Relaxed surfaces of Co3Ga2Al2 (R-3m)

Miller indices refer to the conventional cell with roughly a = 4.0 Å, c = 19.5 Å. A slab's termination, or an adsorbate's site, needn't be the most stable one. Unless it was free, the lattice is the bulk crystal's, which may come from another functional.

A (0001) slab with H added as an adsorbate (16 Al, 24 Co, 16 Ga and 1 H atoms, net moment 0.3 μB), relaxed in r2SCAN with the first 36 atoms held:
57
Lattice="-8.0244 0 0 -4.0122 -6.9594 0 0 0 25.4084" pbc="T T F"
Ga -8.024 -6.75 5.757
Ga -4.012 -6.75 5.757
Ga -6.018 -3.27 5.757
Ga -2.006 -3.27 5.757
Co -10.031 -5.588 6.591
Co -6.018 -5.588 6.591
Co -8.024 -2.108 6.591
Co -4.012 -2.108 6.591
Al -8.024 -4.42 7.333
Al -4.012 -4.42 7.333
Al -6.018 -0.94 7.333
Al -2.006 -0.94 7.333
Co -8.024 -6.733 8.257
Co -4.012 -6.733 8.257
Co -6.018 -3.253 8.257
Co -2.006 -3.253 8.257
Al -10.031 -5.578 8.999
Al -6.018 -5.578 8.999
Al -8.024 -2.098 8.999
Al -4.012 -2.098 8.999
Co -8.024 -4.417 9.79
Co -4.012 -4.417 9.79
Co -6.018 -0.937 9.79
Co -2.006 -0.937 9.79
Ga -8.024 -6.74 10.693
Ga -4.012 -6.74 10.693
Ga -6.018 -3.26 10.693
Ga -2.006 -3.26 10.693
Ga -8.024 -4.351 12.215
Ga -4.012 -4.351 12.215
Ga -6.018 -0.871 12.215
Ga -2.006 -0.871 12.215
Co -8.024 -6.673 13.118
Co -4.012 -6.673 13.118
Co -6.018 -3.194 13.118
Co -2.006 -3.194 13.118
Al -10.031 -5.509 13.908
Al -6.018 -5.509 13.907
Al -8.024 -2.034 13.9
Al -4.012 -2.033 13.895
Co -4.012 -4.357 14.639
Co -8.024 -4.349 14.658
Co -6.026 -0.878 14.652
Co -1.998 -0.877 14.652
Al -8.024 -6.668 15.575
Al -4.012 -6.666 15.587
Al -6.015 -3.189 15.581
Al -2.009 -3.189 15.58
Co -10.031 -5.498 16.313
Co -6.018 -5.499 16.313
Co -8.025 -2.015 16.345
Co -4.012 -2.015 16.29
Ga -8.023 -4.359 17.136
Ga -4.012 -4.308 17.131
Ga -5.987 -0.86 17.125
Ga -2.036 -0.86 17.125
H -8.008 -2.541 17.807

A (0001) slab with CH3 added as an adsorbate (16 Al, 1 C, 24 Co, 16 Ga and 3 H atoms, net moment 0.3 μB), relaxed in r2SCAN with the first 36 atoms held:
60
Lattice="-8.0244 0 0 -4.0122 -6.9594 0 0 0 25.4084" pbc="T T F"
Ga -8.024 -6.75 5.757
Ga -4.012 -6.75 5.757
Ga -6.018 -3.27 5.757
Ga -2.006 -3.27 5.757
Co -10.031 -5.588 6.591
Co -6.018 -5.588 6.591
Co -8.024 -2.108 6.591
Co -4.012 -2.108 6.591
Al -8.024 -4.42 7.333
Al -4.012 -4.42 7.333
Al -6.018 -0.94 7.333
Al -2.006 -0.94 7.333
Co -8.024 -6.733 8.257
Co -4.012 -6.733 8.257
Co -6.018 -3.253 8.257
Co -2.006 -3.253 8.257
Al -10.031 -5.578 8.999
Al -6.018 -5.578 8.999
Al -8.024 -2.098 8.999
Al -4.012 -2.098 8.999
Co -8.024 -4.417 9.79
Co -4.012 -4.417 9.79
Co -6.018 -0.937 9.79
Co -2.006 -0.937 9.79
Ga -8.024 -6.74 10.693
Ga -4.012 -6.74 10.693
Ga -6.018 -3.26 10.693
Ga -2.006 -3.26 10.693
Ga -8.024 -4.351 12.215
Ga -4.012 -4.351 12.215
Ga -6.018 -0.871 12.215
Ga -2.006 -0.871 12.215
Co -8.024 -6.673 13.118
Co -4.012 -6.673 13.118
Co -6.018 -3.194 13.118
Co -2.006 -3.194 13.118
Al -10.042 -5.509 13.87
Al -6.007 -5.509 13.872
Al -8.024 -2.031 13.91
Al -4.012 -2.041 13.894
Co -8.024 -4.353 14.626
Co -6.023 -0.881 14.637
Co -2.001 -0.881 14.638
Co -4.013 -4.352 14.76
Al -8.024 -6.683 15.515
Al -4.012 -6.677 15.579
Al -6.03 -3.182 15.577
Al -1.994 -3.181 15.577
Co -9.984 -5.515 16.256
Co -6.065 -5.514 16.261
Co -4.013 -1.989 16.306
Co -8.024 -2.014 16.358
Ga -8.028 -4.379 17.125
Ga -5.996 -0.809 17.134
Ga -2.028 -0.813 17.134
Ga -4.004 -4.403 17.199
C -4.025 -4.309 19.166
H -4.915 -3.775 19.49
H -3.13 -3.792 19.507
H -4.038 -5.327 19.552

A (0001) slab with CH3 added as an adsorbate (16 Al, 1 C, 24 Co, 16 Ga and 3 H atoms, net moment 1.5 μB), relaxed in r2SCAN with the first 36 atoms held:
60
Lattice="-8.0244 0 0 -4.0122 -6.9594 0 0 0 25.4084" pbc="T T F"
Ga -8.024 -6.75 5.757
Ga -4.012 -6.75 5.757
Ga -6.018 -3.27 5.757
Ga -2.006 -3.27 5.757
Co -10.031 -5.588 6.591
Co -6.018 -5.588 6.591
Co -8.024 -2.108 6.591
Co -4.012 -2.108 6.591
Al -8.024 -4.42 7.333
Al -4.012 -4.42 7.333
Al -6.018 -0.94 7.333
Al -2.006 -0.94 7.333
Co -8.024 -6.733 8.257
Co -4.012 -6.733 8.257
Co -6.018 -3.253 8.257
Co -2.006 -3.253 8.257
Al -10.031 -5.578 8.999
Al -6.018 -5.578 8.999
Al -8.024 -2.098 8.999
Al -4.012 -2.098 8.999
Co -8.024 -4.417 9.79
Co -4.012 -4.417 9.79
Co -6.018 -0.937 9.79
Co -2.006 -0.937 9.79
Ga -8.024 -6.74 10.693
Ga -4.012 -6.74 10.693
Ga -6.018 -3.26 10.693
Ga -2.006 -3.26 10.693
Ga -8.024 -4.351 12.215
Ga -4.012 -4.351 12.215
Ga -6.018 -0.871 12.215
Ga -2.006 -0.871 12.215
Co -8.024 -6.673 13.118
Co -4.012 -6.673 13.118
Co -6.018 -3.194 13.118
Co -2.006 -3.194 13.118
Al -10.029 -5.512 13.879
Al -6.02 -5.511 13.879
Al -8.024 -2.035 13.889
Al -4.012 -2.03 13.972
Co -8.025 -4.355 14.633
Co -4.012 -4.342 14.675
Co -6.007 -0.883 14.676
Co -2.017 -0.882 14.674
Al -4.014 -6.68 15.491
Al -8.026 -6.674 15.577
Al -6.019 -3.197 15.577
Al -2.009 -3.192 15.582
Co -10.024 -5.503 16.268
Co -6.027 -5.507 16.27
Co -8.022 -2.051 16.29
Co -4.022 -2.022 16.631
Ga -4.011 -4.61 17.14
Ga -8.029 -4.368 17.098
Ga -1.814 -0.752 17.137
Ga -6.222 -0.738 17.142
C -3.986 -1.98 18.665
H -4.858 -2.496 19.072
H -3.098 -2.485 19.051
H -3.993 -0.961 19.059

A (0001) slab with F added as an adsorbate (16 Al, 24 Co, 1 F and 16 Ga atoms, net moment 1.4 μB), relaxed in r2SCAN with the first 36 atoms held:
57
Lattice="-8.0244 0 0 -4.0122 -6.9594 0 0 0 25.4084" pbc="T T F"
Ga -8.024 -6.75 5.757
Ga -4.012 -6.75 5.757
Ga -6.018 -3.27 5.757
Ga -2.006 -3.27 5.757
Co -10.031 -5.588 6.591
Co -6.018 -5.588 6.591
Co -8.024 -2.108 6.591
Co -4.012 -2.108 6.591
Al -8.024 -4.42 7.333
Al -4.012 -4.42 7.333
Al -6.018 -0.94 7.333
Al -2.006 -0.94 7.333
Co -8.024 -6.733 8.257
Co -4.012 -6.733 8.257
Co -6.018 -3.253 8.257
Co -2.006 -3.253 8.257
Al -10.031 -5.578 8.999
Al -6.018 -5.578 8.999
Al -8.024 -2.098 8.999
Al -4.012 -2.098 8.999
Co -8.024 -4.417 9.79
Co -4.012 -4.417 9.79
Co -6.018 -0.937 9.79
Co -2.006 -0.937 9.79
Ga -8.024 -6.74 10.693
Ga -4.012 -6.74 10.693
Ga -6.018 -3.26 10.693
Ga -2.006 -3.26 10.693
Ga -8.024 -4.351 12.215
Ga -4.012 -4.351 12.215
Ga -6.018 -0.871 12.215
Ga -2.006 -0.871 12.215
Co -8.024 -6.673 13.118
Co -4.012 -6.673 13.118
Co -6.018 -3.194 13.118
Co -2.006 -3.194 13.118
Al -10.031 -5.513 13.889
Al -8.028 -2.031 13.884
Al -4.008 -2.031 13.884
Al -6.018 -5.51 13.95
Co -6.018 -0.88 14.634
Co -8.013 -4.36 14.678
Co -4.024 -4.36 14.676
Co -2.006 -0.856 14.715
Al -2.007 -3.195 15.473
Al -8.03 -6.674 15.571
Al -4.006 -6.676 15.568
Al -6.018 -3.176 15.568
Co -10.032 -5.525 16.292
Co -8.015 -2.019 16.282
Co -4.021 -2.018 16.28
Co -6.013 -5.433 16.466
Ga -6.018 -0.87 17.108
Ga -8.271 -4.202 17.159
Ga -3.768 -4.2 17.159
Ga -2.006 -1.211 17.25
F -6.025 -6.433 18.134

A (0001) slab (16 Al, 24 Co and 16 Ga atoms, net moment 0.1 μB), relaxed in r2SCAN with the first 36 atoms held:
56
Lattice="-8.0244 0 0 -4.0122 -6.9594 0 0 0 25.4084" pbc="T T F"
Ga -8.024 -6.75 5.757
Ga -4.012 -6.75 5.757
Ga -6.018 -3.27 5.757
Ga -2.006 -3.27 5.757
Co -10.031 -5.588 6.591
Co -6.018 -5.588 6.591
Co -8.024 -2.108 6.591
Co -4.012 -2.108 6.591
Al -8.024 -4.42 7.333
Al -4.012 -4.42 7.333
Al -6.018 -0.94 7.333
Al -2.006 -0.94 7.333
Co -8.024 -6.733 8.257
Co -4.012 -6.733 8.257
Co -6.018 -3.253 8.257
Co -2.006 -3.253 8.257
Al -10.031 -5.578 8.999
Al -6.018 -5.578 8.999
Al -8.024 -2.098 8.999
Al -4.012 -2.098 8.999
Co -8.024 -4.417 9.79
Co -4.012 -4.417 9.79
Co -6.018 -0.937 9.79
Co -2.006 -0.937 9.79
Ga -8.024 -6.74 10.693
Ga -4.012 -6.74 10.693
Ga -6.018 -3.26 10.693
Ga -2.006 -3.26 10.693
Ga -8.024 -4.351 12.215
Ga -4.012 -4.351 12.215
Ga -6.018 -0.871 12.215
Ga -2.006 -0.871 12.215
Co -8.024 -6.673 13.118
Co -4.012 -6.673 13.118
Co -6.018 -3.194 13.118
Co -2.006 -3.194 13.118
Al -10.031 -5.511 13.908
Al -6.018 -5.511 13.907
Al -8.024 -2.033 13.904
Al -4.012 -2.033 13.904
Co -2.006 -0.877 14.65
Co -8.024 -4.356 14.65
Co -4.012 -4.356 14.65
Co -6.018 -0.876 14.65
Al -8.025 -6.668 15.577
Al -4.012 -6.668 15.578
Al -6.018 -3.191 15.578
Al -2.006 -3.19 15.579
Co -10.031 -5.5 16.321
Co -6.018 -5.501 16.319
Co -8.024 -2.021 16.311
Co -4.013 -2.021 16.311
Ga -8.022 -4.334 17.15
Ga -4.015 -4.334 17.15
Ga -6.018 -0.864 17.148
Ga -2.007 -0.864 17.148
